Relaxed crystal structures

Cs2Pb2Te3 (I213), relaxed in r2SCAN+rVV10:
{"group": "I2_13", "cell": {"a": 11.465}, "sites": [["Cs", "8a", 0.2074, 0.2074, 0.2074], ["Pb", "8a", 0.9976, 0.9976, 0.9976], ["Te", "12b", 0.9318, 0, 0.25]]}
